Relaxed point defects in Cd5Te4Se (P3m1)

Each is one defect in a periodic cell, named by the atoms that it adds and removes. Nearby atoms may have rearranged, and its site needn't be the most stable one. Unless it was free, the lattice is the bulk crystal's, which may come from another functional.

One interstitial Cu atom (Cd40CuSe8Te32), relaxed in r2SCAN+rVV10 with the lattice free:
81
Lattice="4.5532 7.8863 0 4.5532 -7.8863 0 0 0.0001 -37.3359" pbc="T T T"
Se 6.831 -1.319 -36.687
Se 4.549 -5.26 -36.633
Se 2.277 -1.325 -36.633
Se 4.559 2.627 -36.633
Cd 6.831 -1.319 -34.083
Cd 4.488 -5.225 -34.015
Cd 2.277 -1.395 -34.015
Cd 4.62 2.662 -34.015
Cu 2.277 1.309 -33.112
Te 0.006 -0.002 -32.894
Te 4.548 -0.002 -32.894
Te 2.277 3.932 -32.894
Te 6.831 3.938 -32.882
Cd 0.006 -0.002 -29.992
Cd 4.548 -0.002 -29.992
Cd 2.277 3.932 -29.992
Cd 6.831 3.938 -29.995
Se 4.553 -5.262 -29.367
Se 2.277 -1.321 -29.367
Se 6.831 -1.319 -29.39
Se 4.555 2.625 -29.367
Cd 4.554 -5.263 -26.71
Cd 2.277 -1.319 -26.71
Cd 6.831 -1.319 -26.73
Cd 4.554 2.624 -26.71
Te 4.557 -0.007 -25.734
Te 2.277 3.942 -25.734
Te 6.831 3.938 -25.729
Te 4.551 7.88 -25.734
Cd 4.556 -0.006 -22.907
Cd 2.277 3.94 -22.907
Cd 6.831 3.938 -22.902
Cd 4.552 7.88 -22.907
Te 4.555 -5.263 -21.922
Te 2.277 -1.318 -21.922
Te 6.831 -1.319 -21.919
Te 4.553 2.623 -21.922
Cd 4.554 -5.263 -19.096
Cd 2.277 -1.319 -19.096
Cd 6.831 -1.319 -19.093
Cd 4.554 2.624 -19.096
Te 4.554 -0.005 -18.105
Te 2.277 3.938 -18.105
Te 6.831 3.938 -18.106
Te 4.554 7.882 -18.105
Cd 4.554 -0.005 -15.28
Cd 2.277 3.938 -15.28
Cd 6.831 3.938 -15.281
Cd 4.554 7.882 -15.28
Te 4.554 -5.262 -14.288
Te 2.277 -1.32 -14.288
Te 6.831 -1.319 -14.289
Te 4.554 2.624 -14.288
Cd 4.554 -5.263 -11.464
Cd 2.277 -1.319 -11.464
Cd 6.831 -1.319 -11.466
Cd 4.554 2.624 -11.464
Te 4.554 -0.005 -10.473
Te 2.277 3.939 -10.473
Te 6.831 3.938 -10.473
Te 4.554 7.881 -10.473
Cd 4.556 -0.006 -7.652
Cd 2.277 3.94 -7.652
Cd 6.831 3.938 -7.652
Cd 4.552 7.88 -7.652
Te 4.554 -5.263 -6.663
Te 2.277 -1.319 -6.663
Te 6.831 -1.319 -6.654
Te 4.554 2.624 -6.663
Cd 4.556 -5.264 -3.846
Cd 2.277 -1.317 -3.846
Cd 6.831 -1.319 -3.834
Cd 4.552 2.623 -3.846
Te 6.831 3.938 -2.859
Te 0.004 -0.003 -2.848
Te 4.551 -0.003 -2.848
Te 2.277 3.935 -2.848
Cd 0.014 0.003 -0.022
Cd 4.541 0.003 -0.022
Cd 2.277 3.923 -0.022
Cd 6.831 3.938 -0.037

One interstitial Ni atom (Cd40NiSe8Te32), relaxed in r2SCAN+rVV10 with the lattice free:
81
Lattice="4.5349 7.8948 -0.0152 4.5621 -7.9104 -0.0251 0.1643 -0.0236 -37.2362" pbc="T T T"
Cd 4.637 -0.058 -37.23
Cd 6.733 3.862 -37.074
Se 6.902 -1.402 -36.558
Se 2.386 -1.393 -36.495
Se 4.492 2.571 -36.534
Se 4.827 -5.585 -36.407
Cd 2.32 -1.253 -33.866
Cd 6.898 -1.334 -33.918
Cd 4.514 2.59 -33.898
Cd 4.53 -5.2 -33.757
Te 6.865 -3.942 -32.878
Te 4.631 -0.018 -32.881
Te 9.136 0.022 -32.904
Te 6.763 3.99 -32.911
Cd 9.14 -0.026 -30.073
Cd 6.851 3.932 -30.073
Cd 6.873 -3.965 -30.048
Cd 4.597 -0.016 -30.047
Se 4.593 -5.283 -29.358
Se 2.323 -1.33 -29.343
Se 6.872 -1.336 -29.346
Se 4.586 2.614 -29.341
Cd 4.614 -5.277 -26.709
Cd 2.342 -1.326 -26.694
Cd 6.894 -1.332 -26.698
Cd 4.608 2.619 -26.693
Te 6.899 -3.968 -25.728
Te 4.621 -0.012 -25.711
Te 9.175 -0.013 -25.734
Te 6.886 3.94 -25.719
Cd 6.912 -3.975 -22.905
Cd 4.631 -0.019 -22.889
Cd 9.182 -0.025 -22.912
Cd 6.899 3.93 -22.896
Te 4.641 -5.291 -21.908
Te 2.36 -1.335 -21.893
Te 6.91 -1.344 -21.919
Te 4.628 2.612 -21.903
Cd 4.661 -5.282 -19.086
Cd 2.381 -1.324 -19.071
Cd 6.928 -1.333 -19.097
Cd 4.648 2.62 -19.081
Te 2.393 -3.957 -18.09
Te 0.111 -0.002 -18.076
Te 4.662 -0.01 -18.093
Te 2.38 3.946 -18.088
Cd 2.397 -3.959 -15.269
Cd 0.113 -0.006 -15.253
Cd 4.665 -0.013 -15.269
Cd 2.383 3.944 -15.267
Te 4.674 -5.284 -14.295
Te 2.391 -1.33 -14.279
Te 6.941 -1.34 -14.295
Te 4.659 2.621 -14.289
Cd 4.693 -5.273 -11.475
Cd 2.404 -1.321 -11.456
Cd 6.96 -1.34 -11.471
Cd 4.678 2.636 -11.468
Te 2.426 -3.951 -10.47
Te 0.137 0.008 -10.462
Te 4.689 0 -10.501
Te 2.408 3.943 -10.451
Cd 4.679 0.007 -7.686
Cd 2.434 -3.97 -7.648
Cd 0.128 -0.002 -7.641
Cd 2.398 3.929 -7.622
Te 2.416 -1.325 -6.693
Te 6.945 -1.335 -6.71
Te 4.695 2.621 -6.659
Te 4.693 -5.297 -6.639
Cd 6.988 -1.363 -3.897
Cd 2.478 -1.249 -3.885
Cd 4.74 -5.29 -3.811
Cd 4.809 2.558 -3.835
Te 0.161 -0.038 -2.86
Te 2.511 3.917 -2.913
Te 2.474 -3.874 -2.835
Te 4.752 -0.035 -2.822
Ni 4.029 -4.722 -1.127
Cd 6.6 -3.957 -0.152
Cd 4.473 7.727 -0.051

One interstitial Li atom (Cd40LiSe8Te32), relaxed in r2SCAN+rVV10 with the lattice free:
81
Lattice="4.5606 7.8992 0 4.5606 -7.8992 0 0 0 -37.2476" pbc="T T T"
Cd 2.283 -3.952 -37.115
Se 4.647 -5.316 -36.482
Se 6.844 -1.319 -36.49
Se 2.283 -1.222 -36.482
Se 4.48 2.583 -36.482
Li 2.283 1.315 -35.609
Cd 4.519 -5.243 -33.8
Cd 2.283 -1.37 -33.8
Cd 6.844 -1.319 -33.829
Cd 4.608 2.657 -33.8
Te 0.01 0.002 -32.855
Te 4.556 0.002 -32.855
Te 2.283 3.939 -32.855
Te 2.283 -3.952 -32.785
Cd 0.003 -0.002 -29.978
Cd 4.562 -0.002 -29.978
Cd 2.283 3.947 -29.978
Cd 2.283 -3.952 -29.897
Se 4.57 -5.272 -29.31
Se 2.283 -1.311 -29.31
Se 6.844 -1.318 -29.329
Se 4.557 2.627 -29.31
Cd 4.569 -5.271 -26.656
Cd 2.283 -1.312 -26.656
Cd 6.844 -1.318 -26.676
Cd 4.558 2.628 -26.656
Te 2.283 -3.952 -25.684
Te 4.567 -0.004 -25.676
Te 2.283 3.953 -25.676
Te 4.559 7.895 -25.676
Cd 2.283 -3.952 -22.86
Cd 0.002 -0.002 -22.853
Cd 4.564 -0.002 -22.853
Cd 2.283 3.949 -22.853
Te 4.562 -5.268 -21.874
Te 2.283 -1.319 -21.874
Te 6.844 -1.318 -21.87
Te 4.564 2.632 -21.874
Cd 4.563 -5.268 -19.052
Cd 2.283 -1.319 -19.052
Cd 4.563 2.631 -19.052
Cd 6.844 -1.318 -19.049
Te 2.283 -3.952 -18.067
Te 0.003 -0.002 -18.067
Te 4.563 -0.002 -18.067
Te 2.283 3.947 -18.067
Cd 2.283 -3.952 -15.247
Cd 4.565 -0.003 -15.247
Cd 2.283 3.95 -15.247
Cd 4.561 7.896 -15.247
Te 4.564 -5.268 -14.263
Te 2.283 -1.318 -14.263
Te 6.844 -1.318 -14.253
Te 4.563 2.631 -14.263
Cd 4.566 -5.269 -11.445
Cd 2.283 -1.316 -11.445
Cd 6.844 -1.318 -11.432
Cd 4.561 2.63 -11.445
Te 2.283 -3.952 -10.464
Te 0.005 0 -10.451
Te 4.56 0 -10.451
Te 2.283 3.944 -10.451
Cd 2.283 -3.952 -7.65
Cd 0.012 0.003 -7.631
Cd 4.554 0.003 -7.631
Cd 2.283 3.937 -7.631
Te 6.844 -1.318 -6.675
Te 4.556 -5.264 -6.637
Te 2.283 -1.327 -6.637
Te 4.571 2.635 -6.637
Cd 6.844 -1.318 -3.866
Cd 4.535 -5.252 -3.816
Cd 2.283 -1.351 -3.816
Cd 4.592 2.648 -3.816
Te 4.567 -0.004 -2.867
Te 2.283 3.952 -2.867
Te 4.56 7.895 -2.867
Te 2.283 -3.952 -2.736
Cd 6.844 -3.87 -0.057
Cd 4.634 -0.043 -0.057
Cd 9.053 -0.043 -0.057

One interstitial Be atom (BeCd40Se8Te32), relaxed in r2SCAN+rVV10 with the lattice free:
81
Lattice="-4.5424 -7.9243 -0.0761 -9.0848 0 0 -0.0001 -0.3593 -37.0461" pbc="T T T"
Cd -13.396 -8.073 -37.108
Cd -9.315 -8.073 -37.108
Cd -2.27 -2.382 -36.885
Se -9.436 -5.464 -36.558
Se -4.19 -5.464 -36.558
Se -6.813 -1.78 -36.346
Se -6.813 -7.865 -36.031
Cd -9.255 -5.4 -33.909
Cd -4.371 -5.4 -33.909
Cd -6.813 -1.65 -33.692
Cd -2.27 -1.084 -33.543
Te -6.813 -4.321 -32.904
Te -2.27 -3.836 -32.881
Te -13.453 -7.983 -32.762
Te -9.257 -7.983 -32.762
Cd -6.813 -4.153 -30.052
Cd -2.27 -4.04 -30.043
Cd -9.13 -8.042 -29.945
Cd -4.496 -8.042 -29.945
Se -9.112 -5.398 -29.296
Se -4.514 -5.398 -29.296
Se -2.27 -1.421 -29.257
Se -6.813 -1.542 -29.229
Cd -9.102 -5.421 -26.649
Cd -4.524 -5.421 -26.649
Cd -6.813 -1.527 -26.582
Cd -2.27 -1.456 -26.609
Te -9.098 -8.073 -25.7
Te -4.528 -8.073 -25.7
Te -6.813 -4.157 -25.623
Te -2.27 -4.093 -25.635
Cd -9.087 -8.12 -22.878
Cd -4.539 -8.12 -22.878
Cd -6.813 -4.169 -22.803
Cd -2.27 -4.15 -22.815
Te -9.091 -5.502 -21.849
Te -4.535 -5.502 -21.849
Te -6.813 -1.536 -21.823
Te -2.27 -1.524 -21.82
Cd -9.086 -5.512 -19.028
Cd -4.539 -5.512 -19.028
Cd -6.813 -1.548 -19.001
Cd -2.27 -1.544 -18.997
Te -11.355 -4.186 -18.035
Te -6.813 -4.191 -18.038
Te -9.082 -0.23 -17.998
Te -4.543 -0.23 -17.998
Cd -11.355 -4.232 -15.214
Cd -6.813 -4.23 -15.216
Cd -9.083 -0.266 -15.177
Cd -4.543 -0.266 -15.177
Te -9.083 -5.568 -14.241
Te -4.542 -5.568 -14.241
Te -6.813 -1.606 -14.207
Te -2.27 -1.606 -14.211
Cd -9.081 -5.583 -11.418
Cd -4.545 -5.583 -11.418
Cd -6.813 -1.614 -11.387
Cd -2.27 -1.622 -11.392
Te -11.355 -4.262 -10.43
Te -6.813 -4.255 -10.427
Te -9.088 -0.303 -10.385
Te -4.538 -0.303 -10.386
Cd -11.355 -4.288 -7.61
Cd -6.813 -4.274 -7.605
Cd -9.09 -0.342 -7.564
Cd -4.535 -0.342 -7.564
Te -9.08 -5.634 -6.658
Te -4.546 -5.634 -6.658
Te -6.813 -1.658 -6.578
Te -2.27 -1.68 -6.564
Cd -9.07 -5.7 -3.846
Cd -4.556 -5.7 -3.846
Cd -2.27 -1.827 -3.738
Cd -6.813 -1.654 -3.748
Te -6.813 -4.331 -2.869
Te -11.355 -4.462 -2.787
Te -9.121 -0.399 -2.752
Te -4.504 -0.399 -2.752
Be -11.355 -4.286 -0.318
Cd -6.813 -4.118 -0.064

One interstitial F atom (Cd40FSe8Te32, net moment 0.4 μB), relaxed in r2SCAN+rVV10 with the lattice free:
81
Lattice="4.5316 7.8489 0 4.5348 -7.8508 -0.0003 0.001 -0.0005 -37.4161" pbc="T T T"
Cd 6.798 3.908 -37.411
Se 4.535 -5.251 -36.715
Se 2.265 -1.322 -36.714
Se 6.798 -1.325 -36.715
Se 4.529 2.599 -36.714
Cd 4.541 -5.255 -34.058
Cd 2.262 -1.323 -34.056
Cd 6.799 -1.326 -34.059
Cd 4.528 2.603 -34.056
Te 4.533 -0.017 -33.065
Te 2.265 3.912 -33.055
Te 6.802 3.905 -33.082
Te 4.528 7.831 -33.055
Cd 0.033 0.008 -30.2
Cd 4.498 0.003 -30.215
Cd 2.261 3.867 -30.2
Cd 6.788 3.913 -30.231
Se 4.499 -5.23 -29.544
Se 2.265 -1.351 -29.541
Se 6.797 -1.325 -29.513
Se 4.554 2.614 -29.541
F 2.258 1.296 -27.619
Cd 4.8 -5.404 -26.919
Cd 6.802 -1.327 -26.892
Cd 2.264 -0.992 -26.914
Cd 4.242 2.435 -26.914
Te 6.788 3.913 -26.091
Te 6.792 -3.843 -25.681
Te 4.623 -0.069 -25.678
Te 8.975 -0.061 -25.681
Cd 6.796 3.908 -23.325
Cd 4.541 -0.022 -22.883
Cd 2.265 3.912 -22.886
Cd 4.528 7.831 -22.886
Te 4.464 -5.21 -21.999
Te 2.267 -1.403 -21.999
Te 4.6 2.638 -21.999
Te 6.803 -1.328 -21.86
Cd 4.517 -5.241 -19.188
Cd 2.276 -1.36 -19.188
Cd 4.567 2.608 -19.188
Cd 6.81 -1.332 -19.058
Te 0.036 -0.006 -18.148
Te 4.516 -0.008 -18.149
Te 2.275 3.871 -18.148
Te 6.807 3.902 -18.11
Cd 0.017 -0.015 -15.335
Cd 4.531 -0.016 -15.336
Cd 2.273 3.892 -15.335
Cd 6.806 3.903 -15.296
Te 4.545 -5.257 -14.305
Te 2.274 -1.325 -14.305
Te 6.807 -1.33 -14.342
Te 4.536 2.593 -14.305
Cd 4.541 -5.255 -11.489
Cd 2.271 -1.324 -11.49
Cd 6.804 -1.329 -11.525
Cd 4.534 2.595 -11.49
Te 4.544 -0.024 -10.49
Te 2.27 3.913 -10.49
Te 6.803 3.904 -10.49
Te 4.53 7.826 -10.49
Cd 4.537 -0.02 -7.671
Cd 2.267 3.909 -7.671
Cd 6.8 3.906 -7.671
Cd 4.531 7.83 -7.671
Te 4.536 -5.252 -6.667
Te 2.268 -1.325 -6.667
Te 6.801 -1.327 -6.662
Te 4.533 2.598 -6.667
Cd 4.532 -5.25 -3.843
Cd 2.267 -1.326 -3.842
Cd 6.799 -1.326 -3.838
Cd 4.533 2.6 -3.842
Te 4.532 -0.017 -2.844
Te 2.266 3.907 -2.845
Te 6.799 3.907 -2.841
Te 4.532 7.833 -2.845
Cd 4.53 -0.016 -0.001
Cd 2.264 3.908 -0.003
Cd 4.53 7.834 -0.003

One interstitial O atom (Cd40OSe8Te32), relaxed in r2SCAN+rVV10 with the lattice free:
81
Lattice="-4.541 -7.8774 0.0102 -9.0868 0.0027 0.0052 0.0211 0.0362 -37.4194" pbc="T T T"
Cd -2.31 -3.998 -37.361
Cd -4.54 -0.003 -37.359
Cd -6.751 -3.978 -37.345
Cd -9.081 0.007 -37.088
Se -9.071 -5.249 -36.669
Se -2.277 -1.35 -36.665
Se -6.785 -1.349 -36.642
Se -4.532 -5.194 -36.478
Cd -9.071 -5.248 -34.019
Cd -6.79 -1.305 -33.991
Cd -2.258 -1.301 -34.011
Cd -4.525 -5.16 -33.851
Te -4.522 0.017 -33
Te 0.018 0.031 -33.016
Te -11.292 -3.897 -32.947
Te -6.846 -3.906 -32.944
Cd -9.07 0.018 -30.178
Cd -4.525 0.024 -30.164
Cd -11.328 -3.909 -30.121
Cd -6.808 -3.911 -30.119
Se -9.069 -5.239 -29.41
Se -4.524 -5.231 -29.446
Se -6.797 -1.28 -29.434
Se -2.254 -1.282 -29.435
Cd -9.066 -5.23 -26.765
Cd -4.521 -5.226 -26.799
Cd -6.796 -1.277 -26.789
Cd -2.249 -1.279 -26.79
Te -13.606 -7.84 -25.781
Te -6.789 -3.905 -25.798
Te -2.252 -3.906 -25.798
Te -4.522 0.025 -25.784
Cd -13.604 -7.841 -22.963
Cd -9.061 -7.845 -22.955
Cd -11.334 -3.905 -22.974
Cd -6.79 -3.906 -22.98
Te -9.061 -5.215 -21.974
Te -4.519 -5.218 -21.979
Te -6.794 -1.283 -21.979
Te -2.245 -1.284 -21.982
Cd -9.056 -5.208 -19.153
Cd -4.514 -5.211 -19.161
Cd -6.789 -1.28 -19.161
Cd -2.239 -1.279 -19.163
Te -13.597 -7.832 -18.158
Te -9.055 -7.839 -18.171
Te -11.33 -3.898 -18.155
Te -6.783 -3.899 -18.154
Cd -9.053 -7.845 -15.355
Cd -13.594 -7.825 -15.341
Cd -6.774 -3.898 -15.331
Cd -2.248 -3.899 -15.34
Te -9.055 -5.219 -14.368
Te -6.784 -1.266 -14.352
Te -2.237 -1.267 -14.36
Te -4.509 -5.213 -14.323
Cd -9.056 -5.231 -11.557
Cd -4.504 -5.218 -11.492
Cd -6.783 -1.252 -11.533
Cd -2.231 -1.255 -11.544
Te -11.302 -3.882 -10.558
Te -6.8 -3.889 -10.574
Te -13.592 -7.838 -10.488
Te -9.045 -7.837 -10.51
Cd -6.85 -3.863 -7.766
Cd -13.586 -7.818 -7.654
Cd -9.031 -7.849 -7.686
Cd -11.256 -3.841 -7.747
Te -4.508 -5.124 -6.878
Te -9.054 -5.221 -6.671
Te -6.768 -1.278 -6.687
Te -2.226 -1.267 -6.645
Cd -4.536 -5.131 -4.089
Cd -9.078 -5.252 -3.841
Cd -6.711 -1.446 -3.84
Cd -2.367 -1.419 -3.781
Te -13.606 -7.851 -3.349
Te -11.385 -4.029 -2.796
Te -6.77 -4.035 -2.792
Te -4.557 0.002 -2.792
O -4.415 -7.085 -1.604

One interstitial B atom (BCd40Se8Te32), relaxed in r2SCAN+rVV10 with the lattice free:
81
Lattice="-4.5533 -7.9285 -0.092 -9.1062 -0.0002 0 0.0014 -0.4336 -36.9017" pbc="T T T"
Cd -13.327 -8.2 -36.984
Cd -9.432 -8.199 -36.984
Cd -6.827 -4.67 -36.75
Cd -2.276 -2.623 -36.689
Se -9.622 -5.596 -36.471
Se -4.032 -5.596 -36.472
Se -6.826 -1.916 -36.17
Se -6.826 -8.105 -36.069
Cd -9.308 -5.403 -33.791
Cd -4.349 -5.403 -33.792
Cd -6.827 -1.688 -33.527
Cd -2.274 -1.041 -33.425
Te -6.828 -4.381 -32.802
Te -2.275 -3.811 -32.782
Te -9.282 -7.993 -32.669
Te -4.373 -7.993 -32.669
Cd -6.828 -4.17 -29.928
Cd -2.275 -4.046 -29.903
Cd -9.15 -8.051 -29.825
Cd -4.506 -8.051 -29.825
Se -9.138 -5.408 -29.204
Se -4.518 -5.408 -29.203
Se -2.275 -1.425 -29.16
Se -6.828 -1.55 -29.14
Cd -9.125 -5.436 -26.555
Cd -4.532 -5.436 -26.554
Cd -6.828 -1.539 -26.492
Cd -2.275 -1.467 -26.509
Te -9.12 -8.095 -25.616
Te -4.537 -8.095 -25.616
Te -6.828 -4.174 -25.536
Te -2.275 -4.109 -25.54
Cd -9.108 -8.141 -22.795
Cd -4.549 -8.141 -22.795
Cd -6.829 -4.189 -22.716
Cd -2.276 -4.169 -22.72
Te -9.111 -5.522 -21.762
Te -4.546 -5.522 -21.762
Te -6.829 -1.555 -21.731
Te -2.275 -1.54 -21.724
Cd -9.107 -5.542 -18.943
Cd -4.55 -5.542 -18.943
Cd -6.829 -1.576 -18.912
Cd -2.276 -1.57 -18.904
Te -6.829 -4.222 -17.952
Te -11.382 -4.219 -17.95
Te -9.102 -0.262 -17.903
Te -4.555 -0.262 -17.903
Cd -11.382 -4.265 -15.131
Cd -6.829 -4.261 -15.134
Cd -9.1 -0.305 -15.086
Cd -4.557 -0.305 -15.086
Te -9.104 -5.606 -14.169
Te -4.554 -5.606 -14.169
Te -6.829 -1.642 -14.103
Te -2.276 -1.639 -14.121
Cd -9.097 -5.634 -11.353
Cd -4.56 -5.634 -11.353
Cd -6.828 -1.662 -11.281
Cd -2.275 -1.659 -11.306
Te -11.381 -4.315 -10.371
Te -6.828 -4.316 -10.34
Te -9.111 -0.346 -10.289
Te -4.546 -0.346 -10.289
Cd -11.381 -4.346 -7.566
Cd -6.828 -4.364 -7.521
Cd -9.111 -0.374 -7.468
Cd -4.544 -0.375 -7.468
Te -9.119 -5.677 -6.545
Te -4.537 -5.677 -6.545
Te -6.828 -1.726 -6.546
Te -2.275 -1.74 -6.498
Cd -9.047 -5.757 -3.729
Cd -4.609 -5.758 -3.728
Cd -2.274 -1.881 -3.687
Cd -6.827 -1.772 -3.738
Te -6.828 -4.392 -2.731
Te -9.121 -0.492 -2.729
Te -4.534 -0.492 -2.729
Te -11.381 -4.514 -2.621
B -11.381 -4.331 -0.292

One interstitial Al atom (AlCd40Se8Te32), relaxed in r2SCAN+rVV10 with the lattice free:
81
Lattice="-4.5661 -7.9468 -0.0951 -9.1322 0 0 0 -0.4471 -37.0569" pbc="T T T"
Cd -13.422 -8.098 -37.056
Cd -9.407 -8.098 -37.056
Cd -6.848 -4.463 -37.016
Se -9.417 -5.493 -36.489
Se -4.279 -5.493 -36.489
Se -6.848 -1.766 -36.314
Se -6.848 -7.899 -36.043
Cd -9.284 -5.433 -33.775
Cd -4.412 -5.433 -33.775
Cd -6.848 -1.63 -33.642
Cd -2.282 -1.16 -33.559
Te -6.848 -4.308 -32.861
Te -2.282 -3.884 -32.833
Te -9.272 -8.046 -32.748
Te -4.425 -8.046 -32.748
Cd -6.848 -4.167 -29.976
Cd -2.282 -4.059 -29.951
Cd -9.173 -8.077 -29.895
Cd -4.524 -8.077 -29.895
Se -9.158 -5.427 -29.287
Se -4.538 -5.427 -29.287
Se -6.848 -1.544 -29.213
Se -2.282 -1.434 -29.232
Cd -9.147 -5.458 -26.635
Cd -4.55 -5.458 -26.635
Cd -6.848 -1.542 -26.562
Cd -2.282 -1.48 -26.579
Te -9.144 -8.12 -25.698
Te -4.552 -8.12 -25.698
Te -6.848 -4.186 -25.623
Te -2.282 -4.132 -25.632
Cd -9.135 -8.166 -22.874
Cd -4.562 -8.166 -22.874
Cd -6.848 -4.203 -22.8
Cd -2.282 -4.187 -22.81
Te -9.137 -5.539 -21.857
Te -4.56 -5.539 -21.857
Te -6.848 -1.564 -21.816
Te -2.282 -1.553 -21.817
Cd -9.133 -5.562 -19.036
Cd -4.563 -5.562 -19.036
Cd -6.848 -1.587 -18.994
Cd -2.282 -1.584 -18.996
Te -6.848 -4.243 -18.051
Te -11.414 -4.239 -18.048
Te -9.131 -0.27 -18
Te -4.565 -0.27 -18
Cd -11.414 -4.287 -15.229
Cd -6.848 -4.287 -15.232
Cd -9.135 -0.309 -15.181
Cd -4.561 -0.309 -15.181
Te -9.131 -5.625 -14.262
Te -4.566 -5.625 -14.262
Te -6.848 -1.652 -14.232
Te -2.282 -1.656 -14.216
Cd -9.128 -5.65 -11.444
Cd -4.569 -5.65 -11.444
Cd -6.848 -1.672 -11.42
Cd -2.282 -1.693 -11.399
Te -6.848 -4.319 -10.453
Te -11.414 -4.344 -10.438
Te -9.132 -0.365 -10.412
Te -4.564 -0.365 -10.412
Cd -11.414 -4.383 -7.619
Cd -6.848 -4.322 -7.639
Cd -9.122 -0.403 -7.603
Cd -4.575 -0.403 -7.603
Te -9.108 -5.717 -6.69
Te -4.589 -5.717 -6.69
Te -6.848 -1.708 -6.564
Te -2.282 -1.74 -6.632
Cd -8.986 -5.84 -3.893
Cd -4.711 -5.84 -3.893
Cd -2.282 -1.906 -3.834
Cd -6.848 -1.72 -3.736
Te -11.414 -4.634 -3.019
Te -6.848 -4.384 -2.811
Te -9.195 -0.492 -2.693
Te -4.501 -0.492 -2.693
Al -11.414 -4.133 -0.411
Cd -2.282 -1.627 -0.332
